Relaxed crystal structures

LiMgAlF6 (P312), relaxed in r2SCAN:
{"group": "P312", "cell": {"a": 4.955, "c": 4.4}, "sites": [["Li", "1a", 0, 0, 0], ["Mg", "1d", "1/3", "2/3", 0.5], ["Al", "1f", "2/3", "1/3", 0.5], ["F", "6l", 0.3656, 0.0239, 0.2731]]}

LiMgAlF6 (R3), relaxed in r2SCAN:
{"group": "R3", "cell": {"a": 4.99, "c": 13.63}, "sites": [["Li", "3a", 0, 0, 0.13], ["Mg", "3a", 0, 0, 0.3309], ["Al", "3a", 0, 0, 0.6446], ["F", "9b", 0.3983, 0.0055, 0.9073], ["F", "9b", 0.3616, 0.3227, 0.0567]]}

LiMgInF6 (P312), relaxed in r2SCAN:
{"group": "P312", "cell": {"a": 5.293, "c": 4.393}, "sites": [["Li", "1a", 0, 0, 0], ["Mg", "1d", "1/3", "2/3", 0.5], ["In", "1f", "2/3", "1/3", 0.5], ["F", "6l", 0.3353, 0.9866, 0.2599]]}

LiMgInF6 (P312), relaxed in r2SCAN:
{"group": "P312", "cell": {"a": 5.021, "c": 4.615}, "sites": [["In", "1a", 0, 0, 0], ["Mg", "1d", "1/3", "2/3", 0.5], ["Li", "1f", "2/3", "1/3", 0.5], ["F", "6l", 0.3365, 0.9953, 0.2639]]}

LiZnAlF6 (P312), relaxed in r2SCAN:
{"group": "P312", "cell": {"a": 5.011, "c": 4.407}, "sites": [["Li", "1a", 0, 0, 0], ["Zn", "1d", "1/3", "2/3", 0.5], ["Al", "1f", "2/3", "1/3", 0.5], ["F", "6l", 0.3668, 0.0316, 0.2706]]}

LiZnAlF6 (P312), relaxed in r2SCAN:
{"group": "P312", "cell": {"a": 4.846, "c": 4.404}, "sites": [["Zn", "1a", 0, 0, 0], ["Li", "1d", "1/3", "2/3", 0.5], ["Al", "1f", "2/3", "1/3", 0.5], ["F", "6l", 0.3577, 0.0244, 0.269]]}
